Relaxed surfaces of PtCu7 (Fm-3m)

Miller indices refer to the conventional cell with roughly a = 7.2 Å. A slab's termination, or an adsorbate's site, needn't be the most stable one. Unless it was free, the lattice is the bulk crystal's, which may come from another functional.

A (111) slab (14 Cu and 2 Pt atoms), relaxed in RPBE with the first 8 atoms held:
16
Lattice="5.2657 0 0 -2.6328 4.5602 0 0 0 20.6691" pbc="T T F"
Cu 1.342 0.775 5.876
Cu 3.924 0.775 5.876
Cu 0 3.04 5.899
Cu 2.633 3.011 5.876
Pt 0 0 8.01
Cu 2.633 0 8.01
Cu -1.316 2.28 8.01
Cu 1.316 2.28 8.01
Cu 0 1.511 10.154
Cu 2.633 1.52 10.16
Cu -1.325 3.805 10.154
Cu 1.325 3.805 10.154
Pt 0 3.04 12.243
Cu 1.316 0.76 12.289
Cu 3.95 0.76 12.289
Cu 2.633 3.041 12.289

A (111) slab with H added as an adsorbate (14 Cu, 1 H and 2 Pt atoms), relaxed in RPBE with the first 8 atoms held:
17
Lattice="5.2657 0 0 -2.6328 4.5602 0 0 0 20.6691" pbc="T T F"
Cu 1.316 0.76 5.88
Cu 3.95 0.76 5.88
Pt 0 3.04 5.916
Cu 2.633 3.041 5.88
Cu 0 1.52 8.01
Cu 2.633 1.52 8.01
Cu -1.316 3.8 8.01
Cu 1.316 3.8 8.01
Cu 2.633 0.005 10.099
Cu 1.322 2.276 10.099
Cu 3.944 2.276 10.099
Pt 2.633 4.558 10.21
Cu 0 3.039 12.14
Cu 1.353 0.779 12.283
Cu 3.913 0.779 12.283
Cu 2.633 2.996 12.283
H 2.633 1.518 13.225

A (111) slab with H added as an adsorbate (14 Cu, 1 H and 2 Pt atoms), relaxed in RPBE with the first 8 atoms held:
17
Lattice="5.2657 0 0 -2.6328 4.5602 0 0 0 20.6691" pbc="T T F"
Cu 1.316 0.76 5.88
Cu 3.95 0.76 5.88
Pt 0 3.04 5.916
Cu 2.633 3.041 5.88
Cu 0 1.52 8.01
Cu 2.633 1.52 8.01
Cu -1.316 3.8 8.01
Cu 1.316 3.8 8.01
Cu 3.949 2.279 10.085
Cu 2.629 0.002 10.162
Cu 1.317 2.275 10.162
Pt 2.625 4.555 10.168
Cu 1.357 0.782 12.265
Cu 3.958 0.801 12.299
Cu 0.011 3.046 12.274
Cu 2.674 3.025 12.299
H 3.945 2.276 13.216

A (111) slab with H added as an adsorbate (14 Cu, 1 H and 2 Pt atoms), relaxed in RPBE with the first 8 atoms held:
17
Lattice="5.2657 0 0 -2.6328 4.5602 0 0 0 20.6691" pbc="T T F"
Cu 1.342 0.775 5.876
Cu 3.924 0.775 5.876
Cu 0 3.04 5.899
Cu 2.633 3.011 5.876
Pt 0 0 8.01
Cu 2.633 0 8.01
Cu -1.316 2.28 8.01
Cu 1.316 2.28 8.01
Cu 0 1.524 10.148
Cu -1.313 3.798 10.148
Cu 1.313 3.798 10.148
Cu 2.633 1.52 10.168
Cu 1.317 0.76 12.301
Cu 3.949 0.76 12.301
Pt 0 3.04 12.306
Cu 2.633 3.039 12.301
H 0 3.04 13.898
